Relaxed structures from a DFT study of these cases:
- a single Rh adatom on a free monolayer of MoS2, with one top S in 16 missing
- a 2-atom Rh cluster on a free monolayer of MoS2, with one top S in 16 missing
- a 3-atom Rh cluster on a free monolayer of MoS2, with one top S in 16 missing
- a 4-atom Rh cluster on a free monolayer of MoS2, with one top S in 16 missing
- a 5-atom Rh cluster on a free monolayer of MoS2, with one top S in 16 missing
- a 6-atom Rh cluster on a free monolayer of MoS2, with one top S in 16 missing

They can include metastable forms and reference structures, such as a clean host or a free molecule. Learned potentials proposed many of the starting structures, and made any amorphous part.

A slab (Mo16Rh6S31, net moment 6 μB), relaxed in r2SCAN+rVV10 with the first atom held:
53
Lattice="12.6927 0 0 -6.3464 10.9922 0 0 0 21.7" pbc="T T F"
S 1.587 0.916 2.052
S 4.714 6.344 1.994
S 7.985 6.345 1.995
S -1.568 6.373 2.046
S 1.577 6.372 2.047
S -3.145 9.143 2.014
S 0.005 9.141 2.049
S 3.154 9.145 2.018
S 6.348 9.136 1.994
S 4.767 0.904 2.062
S 7.931 0.904 2.062
S 11.112 0.914 2.055
S 0.005 3.636 2.076
S 3.167 3.63 2.067
S 6.35 3.633 2.064
S 9.534 3.632 2.064
Mo 6.35 7.254 3.464
Mo -4.747 10.039 3.536
Mo 4.758 10.037 3.541
Mo 0.004 1.804 3.635
Mo 3.182 1.806 3.627
Mo 6.35 1.811 3.627
Mo 9.518 1.808 3.623
Mo 4.755 4.543 3.613
Mo 7.947 4.543 3.611
Mo -1.581 4.555 3.626
Mo 1.592 4.555 3.628
Mo -3.154 7.314 3.576
Mo 0.005 7.303 3.605
Mo 3.164 7.315 3.577
Mo -1.575 10.062 3.604
Mo 1.585 10.063 3.606
S 4.786 6.448 5.11
S 7.917 6.448 5.111
S 1.583 0.848 5.172
S 4.766 0.888 5.179
S 7.936 0.89 5.178
S 11.114 0.858 5.175
S 0.004 3.645 5.184
S 3.181 3.64 5.183
S 6.351 3.649 5.174
S 9.521 3.642 5.183
S -1.59 6.404 5.16
S 1.598 6.405 5.162
S 0.003 9.137 5.162
S -3.198 9.156 5.152
S 3.203 9.156 5.157
Rh 6.356 8.981 5.335
Rh -4.918 10.165 6.92
Rh 4.9 10.155 6.9
Rh 5.142 7.536 7.084
Rh 7.564 7.535 7.088
Rh 6.339 9.136 8.677

A slab (Mo16Rh6S31, net moment 4 μB), relaxed in r2SCAN+rVV10 with the first atom held:
53
Lattice="12.6927 0 0 -6.3464 10.9922 0 0 0 21.7" pbc="T T F"
S 1.587 0.916 2.052
S 11.071 0.896 2.042
S 7.897 0.839 2.135
S 4.742 0.854 2.144
S 3.159 3.606 2.134
S 6.32 3.584 2.128
S 9.498 3.615 2.106
S -0.011 3.651 2.097
S 4.729 6.335 2.124
S 7.917 6.334 2.104
S -1.59 6.364 2.124
S 1.574 6.364 2.145
S -3.135 9.081 2.083
S 3.127 9.082 2.113
S 6.332 9.092 2.051
S -0.003 9.102 2.152
Mo -4.759 10.051 3.537
Mo -0.028 1.795 3.612
Mo 9.499 1.78 3.65
Mo 6.333 7.274 3.617
Mo 4.75 10.05 3.567
Mo 3.147 1.777 3.687
Mo 6.326 1.763 3.7
Mo -1.604 4.528 3.669
Mo 1.573 4.527 3.688
Mo 4.747 4.501 3.692
Mo 7.907 4.5 3.672
Mo -3.194 7.252 3.668
Mo -0.014 7.273 3.704
Mo 3.171 7.265 3.701
Mo -1.59 10.016 3.697
Mo 1.579 10.015 3.711
S 1.484 0.804 5.2
S 11.115 0.843 5.168
S 7.936 0.865 5.244
S -0.025 3.591 5.212
S 3.147 3.593 5.247
S 6.335 3.593 5.247
S 9.508 3.596 5.221
S -1.614 6.349 5.239
S 7.885 6.339 5.229
S -3.274 9.102 5.18
S 3.275 9.118 5.235
S 4.729 0.853 5.253
S 4.76 6.338 5.25
S 1.575 6.354 5.253
S -0.013 9.102 5.267
Rh 6.392 9.266 5.4
Rh 6.288 7.223 6.765
Rh -4.421 8.86 7.146
Rh 4.645 9.118 7.181
Rh -5.898 10.833 7.245
Rh 6.455 8.869 8.812

A slab (Mo16Rh6S31, net moment 4 μB), relaxed in r2SCAN+rVV10 with the first atom held:
53
Lattice="12.6927 0 0 -6.3464 10.9922 0 0 0 21.7" pbc="T T F"
S 1.587 0.916 2.052
S 7.947 6.431 1.938
S 7.919 0.936 2.026
S 11.089 0.947 2.008
S 0.01 3.728 2.02
S 3.164 3.722 2.041
S 6.322 3.711 2.008
S 9.517 3.71 1.996
S 4.709 6.438 1.985
S -1.558 6.454 2.006
S 1.581 6.469 2.043
S -3.181 9.211 2.036
S 6.293 9.189 1.978
S 4.762 0.951 2.061
S -0.004 9.22 2.082
S 3.163 9.217 2.051
Mo 6.346 7.335 3.448
Mo -0.034 1.9 3.537
Mo 7.917 4.624 3.544
Mo -3.17 7.349 3.542
Mo 3.194 1.912 3.583
Mo 6.366 1.897 3.589
Mo 9.488 1.888 3.561
Mo -1.594 4.629 3.57
Mo 1.585 4.642 3.604
Mo 4.762 4.635 3.592
Mo -0.007 7.37 3.605
Mo 3.174 7.386 3.597
Mo -4.85 10.004 3.56
Mo -1.597 10.12 3.614
Mo 1.59 10.142 3.634
Mo 4.773 10.114 3.565
S 1.545 0.866 5.018
S 11.06 0.993 5.134
S 6.36 3.739 5.137
S 9.502 3.72 5.108
S -1.602 6.449 5.129
S 4.774 6.524 5.148
S 7.953 6.471 5.102
S 7.939 0.989 5.16
S 4.822 1.057 5.192
S -0.01 3.751 5.192
S 3.164 3.751 5.198
S 1.585 6.474 5.157
S -3.292 9.097 5.177
S -0.002 9.192 5.211
S 3.236 9.204 5.202
Rh 6.41 8.083 5.851
Rh 5.116 10.119 6.27
Rh 0.132 1.717 6.391
Rh 3.006 1.658 6.439
Rh -4.936 10.169 6.413
Rh -1.807 10.21 6.383

A slab (Mo16Rh6S31, net moment 2 μB), relaxed in r2SCAN+rVV10 with the first atom held:
53
Lattice="12.6927 0 0 -6.3464 10.9922 0 0 0 21.7" pbc="T T F"
S 1.587 0.916 2.052
S -0.033 3.748 2.046
S 4.703 6.4 2.042
S 7.924 6.401 2.042
S 4.745 0.934 2.122
S 7.881 0.934 2.122
S 11.04 0.915 2.052
S 3.152 3.687 2.096
S 6.313 3.667 2.11
S 9.475 3.687 2.095
S -1.617 6.438 2.076
S 1.55 6.438 2.075
S 6.313 9.149 2.075
S -3.179 9.174 2.075
S -0.033 9.198 2.105
S 3.113 9.175 2.075
Mo -0.033 1.907 3.534
Mo 6.313 7.297 3.541
Mo 3.163 1.868 3.63
Mo 9.464 1.868 3.63
Mo -1.624 4.613 3.641
Mo 1.557 4.614 3.641
Mo -3.205 7.345 3.631
Mo 3.139 7.345 3.63
Mo -0.033 7.354 3.644
Mo -4.787 10.033 3.599
Mo 4.722 10.032 3.6
Mo 6.313 1.854 3.692
Mo 4.739 4.604 3.654
Mo 7.887 4.604 3.654
Mo -1.615 10.095 3.678
Mo 1.549 10.095 3.678
S 1.474 0.87 5.045
S 11.153 0.871 5.044
S -0.033 3.727 5.236
S 3.134 3.732 5.248
S 6.313 3.699 5.229
S 9.492 3.732 5.248
S -1.617 6.442 5.192
S 1.551 6.443 5.192
S 4.704 6.476 5.215
S 7.922 6.476 5.215
S -3.23 9.157 5.226
S -0.033 9.163 5.223
S 3.164 9.156 5.226
S 4.741 0.914 5.282
S 7.886 0.915 5.283
Rh 6.313 8.128 5.878
Rh 2.864 1.74 6.412
Rh 9.762 1.741 6.411
Rh -5.038 10.153 6.382
Rh 4.972 10.154 6.381
Rh -0.034 1.744 6.477

A slab (Mo16Rh6S31, net moment 6 μB), relaxed in r2SCAN+rVV10 with the first atom held:
53
Lattice="12.6927 0 0 -6.3464 10.9922 0 0 0 21.7" pbc="T T F"
S 1.587 0.916 2.052
S 4.752 0.857 2.12
S 7.907 0.852 2.117
S 11.076 0.871 2.073
S -0.007 3.623 2.102
S 3.163 3.615 2.12
S 6.326 3.594 2.117
S 9.503 3.601 2.104
S -1.576 6.345 2.101
S 4.726 6.344 2.108
S 7.926 6.326 2.069
S 1.578 6.354 2.13
S -3.126 9.082 2.051
S -0.002 9.096 2.121
S 3.144 9.087 2.11
S 6.335 9.101 2.052
Mo -4.731 10.038 3.525
Mo -0.029 1.779 3.632
Mo -3.187 7.249 3.627
Mo 6.351 7.268 3.591
Mo 4.757 10.028 3.596
Mo 3.167 1.785 3.668
Mo 6.33 1.769 3.681
Mo 9.495 1.772 3.66
Mo -1.599 4.519 3.66
Mo 1.575 4.519 3.68
Mo 4.751 4.514 3.678
Mo 7.915 4.509 3.66
Mo -0.012 7.268 3.681
Mo 3.163 7.269 3.689
Mo -1.585 10.013 3.669
Mo 1.571 10.021 3.679
S 1.53 0.808 5.166
S 11.09 0.825 5.21
S 4.739 0.851 5.229
S 7.922 0.858 5.232
S -0.022 3.59 5.215
S 3.162 3.602 5.237
S 6.337 3.604 5.231
S 9.506 3.603 5.216
S 1.569 6.348 5.237
S -1.617 6.35 5.213
S 4.78 6.379 5.225
S 7.894 6.367 5.205
S -3.25 9.081 5.168
S -0.015 9.1 5.238
S 3.194 9.112 5.228
Rh 6.469 9.169 5.399
Rh 6.123 7.354 6.989
Rh 4.717 9.839 6.957
Rh -5.592 10.942 7.146
Rh -4.387 8.835 7.152
Rh 6.324 9.115 8.744

A slab (Mo16Rh6S31), relaxed in r2SCAN+rVV10 with the first atom held:
53
Lattice="12.6927 0 0 -6.3464 10.9922 0 0 0 21.7" pbc="T T F"
S 1.587 0.916 2.052
S 6.342 9.171 2.009
S 4.763 0.93 2.073
S 7.922 0.93 2.073
S 11.098 0.916 2.052
S -0.004 3.675 2.056
S 3.182 3.667 2.074
S 6.343 3.666 2.073
S 9.503 3.667 2.073
S -1.59 6.422 2.056
S 1.582 6.422 2.056
S 4.767 6.424 2.052
S 7.918 6.424 2.052
S -3.183 9.179 2.052
S -0.004 9.185 2.073
S 3.176 9.179 2.052
Mo -0.004 1.828 3.604
Mo 3.186 1.824 3.627
Mo 6.343 1.842 3.647
Mo 9.5 1.825 3.627
Mo -1.594 4.588 3.615
Mo 1.587 4.588 3.615
Mo 4.78 4.585 3.627
Mo 7.906 4.585 3.627
Mo -3.189 7.346 3.604
Mo -0.004 7.343 3.615
Mo 3.182 7.346 3.604
Mo 6.342 7.39 3.565
Mo -4.808 10.061 3.565
Mo -1.598 10.109 3.627
Mo 1.59 10.109 3.627
Mo 4.8 10.061 3.565
S 1.55 0.895 5.178
S 4.753 0.924 5.201
S 7.933 0.924 5.201
S 11.135 0.895 5.178
S -0.004 3.67 5.158
S 3.173 3.672 5.173
S 6.343 3.678 5.201
S 9.512 3.672 5.173
S -1.594 6.425 5.158
S 1.586 6.425 5.158
S 4.767 6.466 5.178
S 7.918 6.466 5.178
S -3.22 9.158 5.178
S -0.004 9.175 5.173
S 3.212 9.158 5.178
Rh 6.342 7.649 6.354
Rh -5.033 9.931 6.354
Rh 5.025 9.931 6.354
Rh 5.119 8.465 8.388
Rh 7.565 8.465 8.388
Rh 6.342 10.584 8.388

A slab (Mo16Rh6S31), relaxed in r2SCAN+rVV10 with the first atom held:
53
Lattice="12.6927 0 0 -6.3464 10.9922 0 0 0 21.7" pbc="T T F"
S 1.587 0.916 2.052
S 6.333 9.088 2.026
S 4.777 0.869 2.127
S 4.739 6.354 2.149
S 7.958 6.354 2.124
S -3.102 9.095 2.054
S 7.931 0.861 2.223
S 11.12 0.871 2.197
S 0.007 3.622 2.223
S 3.16 3.648 2.163
S 6.348 3.631 2.18
S 9.535 3.655 2.202
S -1.548 6.361 2.212
S 1.589 6.358 2.224
S 0.044 9.119 2.237
S 3.186 9.108 2.238
Mo -4.747 10.026 3.478
Mo 3.166 1.765 3.642
Mo 6.372 7.302 3.628
Mo 0.083 1.762 3.71
Mo 6.305 1.799 3.736
Mo 9.493 1.841 3.738
Mo 4.759 4.537 3.729
Mo 7.923 4.568 3.74
Mo -3.188 7.305 3.695
Mo 4.876 9.955 3.702
Mo -1.61 10.064 3.711
Mo -1.575 4.543 3.785
Mo 1.597 4.519 3.775
Mo 0.019 7.281 3.788
Mo 3.197 7.257 3.764
Mo 1.605 10.035 3.787
S 11.152 0.831 5.135
S -3.352 9.217 5.217
S 4.644 0.874 5.271
S 7.838 0.954 5.343
S 3.163 3.542 5.273
S 6.33 3.642 5.289
S 9.497 3.704 5.345
S -1.619 6.409 5.303
S 1.611 6.354 5.333
S 4.834 6.399 5.264
S 7.89 6.479 5.255
S 0.02 3.592 5.38
S 3.323 9.031 5.387
S -0.038 9.134 5.352
Rh 1.693 0.488 5.611
Rh 6.724 9.229 5.611
Rh 9.589 1.72 6.551
Rh 1.776 10.139 6.555
Rh -0.345 1.677 6.765
Rh 4.62 10.343 6.789
S -5.87 10.632 7.516

A slab (Mo16Rh6S31, net moment 1.9 μB), relaxed in PBEsol with the first atom held:
53
Lattice="12.6927 0 0 -6.3464 10.9922 0 0 0 21.7" pbc="T T F"
S 1.587 0.916 2.052
S 11.065 0.934 2.026
S 0.001 3.724 2.043
S 6.318 3.694 2.05
S 9.507 3.702 2.032
S -1.56 6.426 2.046
S 4.706 6.419 2.028
S 7.939 6.407 1.981
S -3.156 9.179 2.047
S 6.279 9.164 2.038
S 4.757 0.934 2.092
S 7.909 0.913 2.057
S 3.162 3.718 2.064
S 1.577 6.45 2.077
S -0.008 9.198 2.116
S 3.141 9.19 2.079
Mo -0.048 1.892 3.537
Mo 6.343 7.306 3.495
Mo 3.188 1.915 3.593
Mo 6.359 1.873 3.613
Mo 9.48 1.878 3.58
Mo -1.603 4.601 3.604
Mo 1.581 4.619 3.625
Mo 4.758 4.617 3.626
Mo 7.91 4.605 3.582
Mo -3.174 7.324 3.567
Mo -0.009 7.348 3.634
Mo 3.167 7.364 3.627
Mo -4.813 9.995 3.551
Mo -1.596 10.095 3.636
Mo 4.735 10.103 3.588
Mo 1.582 10.116 3.664
S 1.556 0.833 4.965
S 11.036 0.962 5.12
S 9.495 3.695 5.136
S -1.607 6.427 5.148
S 7.951 6.455 5.129
S 4.804 1.024 5.212
S 7.933 0.971 5.173
S -0.009 3.691 5.197
S 3.153 3.735 5.23
S 6.35 3.709 5.158
S 1.579 6.444 5.177
S 4.766 6.504 5.173
S -3.291 9.087 5.166
S 0.002 9.165 5.248
S 3.227 9.182 5.211
Rh 6.409 8.046 5.887
Rh 0.112 1.642 6.348
Rh 5.107 10.095 6.27
Rh 2.972 1.668 6.376
Rh -4.949 10.146 6.371
Rh -1.784 10.147 6.362

A slab (Mo16Rh6S31, net moment 2 μB), relaxed in rev-vdW-DF2 with the first atom held:
53
Lattice="12.6927 0 0 -6.3464 10.9922 0 0 0 21.7" pbc="T T F"
S 1.587 0.916 2.052
S 7.91 0.92 2.034
S 11.073 0.929 2.02
S 0.001 3.72 2.028
S 3.161 3.71 2.05
S 6.32 3.694 2.027
S 9.507 3.701 2.012
S -1.567 6.433 2.027
S 4.714 6.426 2.013
S 7.934 6.419 1.97
S -3.163 9.188 2.044
S 6.284 9.166 2.026
S 4.753 0.936 2.083
S 1.577 6.451 2.056
S -0.015 9.203 2.098
S 3.149 9.194 2.064
Mo 6.342 7.317 3.511
Mo -0.047 1.895 3.552
Mo 3.187 1.914 3.611
Mo 6.361 1.876 3.615
Mo 9.481 1.877 3.582
Mo -1.604 4.606 3.602
Mo 1.581 4.621 3.626
Mo 4.76 4.617 3.622
Mo 7.909 4.607 3.581
Mo -3.174 7.33 3.575
Mo -0.01 7.351 3.633
Mo 3.166 7.366 3.626
Mo -4.819 9.998 3.573
Mo -1.595 10.099 3.648
Mo 4.741 10.097 3.604
Mo 1.581 10.121 3.658
S 1.551 0.841 5.008
S 11.039 0.967 5.145
S 4.811 1.032 5.242
S 7.933 0.971 5.193
S -0.013 3.71 5.221
S 6.351 3.713 5.179
S 9.495 3.697 5.155
S -1.605 6.43 5.17
S 1.578 6.447 5.196
S 7.956 6.448 5.156
S 4.753 6.494 5.2
S -3.285 9.095 5.198
S 3.208 9.18 5.235
S 3.157 3.748 5.252
S 0.018 9.16 5.273
Rh 6.401 8.054 5.929
Rh 5.083 10.1 6.343
Rh 0.113 1.657 6.43
Rh -1.77 10.15 6.423
Rh 2.969 1.675 6.457
Rh -4.954 10.159 6.453

A slab (Mo16Rh6S31, net moment 4 μB), relaxed in PBEsol with the first atom held:
53
Lattice="12.6927 0 0 -6.3464 10.9922 0 0 0 21.7" pbc="T T F"
S 1.587 0.916 2.052
S 4.741 0.862 2.105
S 7.896 0.851 2.083
S 11.085 0.87 2.067
S 0.004 3.633 2.083
S 3.162 3.624 2.106
S 6.309 3.6 2.083
S 9.515 3.618 2.054
S -1.574 6.366 2.083
S 1.594 6.373 2.127
S 4.734 6.366 2.13
S 7.92 6.352 2.067
S -3.136 9.096 2.052
S -0.003 9.106 2.106
S 3.157 9.096 2.13
S 6.325 9.105 2.105
Mo -4.721 10.056 3.544
Mo -0.024 1.795 3.617
Mo 6.327 1.778 3.645
Mo 9.485 1.791 3.604
Mo -1.596 4.532 3.623
Mo 7.917 4.506 3.604
Mo -3.18 7.262 3.617
Mo 6.357 7.257 3.622
Mo 4.741 10.057 3.623
Mo 3.162 1.795 3.651
Mo 1.578 4.533 3.658
Mo 4.751 4.519 3.659
Mo -0.008 7.279 3.658
Mo 3.161 7.278 3.704
Mo -1.587 10.021 3.651
Mo 1.567 10.034 3.659
S 1.53 0.839 5.172
S 4.746 0.865 5.196
S 7.924 0.882 5.186
S 11.062 0.932 5.19
S -0.023 3.614 5.18
S 3.161 3.609 5.208
S 6.349 3.609 5.185
S 9.501 3.611 5.156
S 4.763 6.349 5.235
S 7.962 6.302 5.189
S -1.605 6.353 5.18
S 1.555 6.351 5.221
S -3.231 9.085 5.172
S -0.017 9.112 5.208
S 3.157 9.13 5.235
Rh 6.481 9.194 5.39
Rh 6.376 7.148 6.668
Rh 4.656 10.127 6.667
Rh -4.409 8.814 7.098
Rh -5.64 10.946 7.097
Rh 6.027 8.933 8.372

A slab (Mo16Rh6S31, net moment 4 μB), relaxed in rev-vdW-DF2 with the first atom held:
53
Lattice="12.6927 0 0 -6.3464 10.9922 0 0 0 21.7" pbc="T T F"
S 1.587 0.916 2.052
S 11.075 0.921 2.012
S 7.941 6.35 2.011
S -3.154 9.128 2.05
S 6.328 9.129 2.002
S 4.733 0.88 2.121
S 7.89 0.881 2.091
S 3.159 3.623 2.112
S 6.312 3.614 2.091
S 9.507 3.635 2.059
S 0.002 3.664 2.065
S -1.565 6.38 2.063
S 1.583 6.387 2.11
S 4.715 6.354 2.071
S -0.024 9.136 2.11
S 3.119 9.119 2.071
Mo 6.354 7.288 3.54
Mo 4.747 10.069 3.541
Mo -0.032 1.815 3.6
Mo 9.496 1.806 3.624
Mo 7.918 4.541 3.625
Mo -1.597 4.552 3.633
Mo -3.183 7.277 3.597
Mo -4.786 10.038 3.551
Mo 3.151 1.798 3.684
Mo 6.324 1.798 3.678
Mo 4.748 4.535 3.672
Mo 1.576 4.551 3.67
Mo -0.011 7.301 3.668
Mo 3.173 7.307 3.672
Mo -1.608 10.041 3.682
Mo 1.56 10.057 3.67
S 1.484 0.814 5.186
S 7.931 0.898 5.227
S 11.104 0.857 5.162
S -0.027 3.62 5.203
S 3.155 3.631 5.247
S 6.349 3.64 5.228
S 9.505 3.634 5.195
S -1.619 6.378 5.201
S 1.582 6.388 5.236
S 4.826 6.424 5.204
S 7.902 6.41 5.161
S -3.292 9.087 5.184
S -0.019 9.128 5.245
S 3.231 9.18 5.204
S 4.735 0.879 5.252
Rh 6.302 9.111 5.427
Rh 5.756 7.368 7.147
Rh -4.563 8.735 7.138
Rh 4.528 9.54 7.139
Rh -5.774 10.876 7.145
Rh 6.307 9.114 8.853
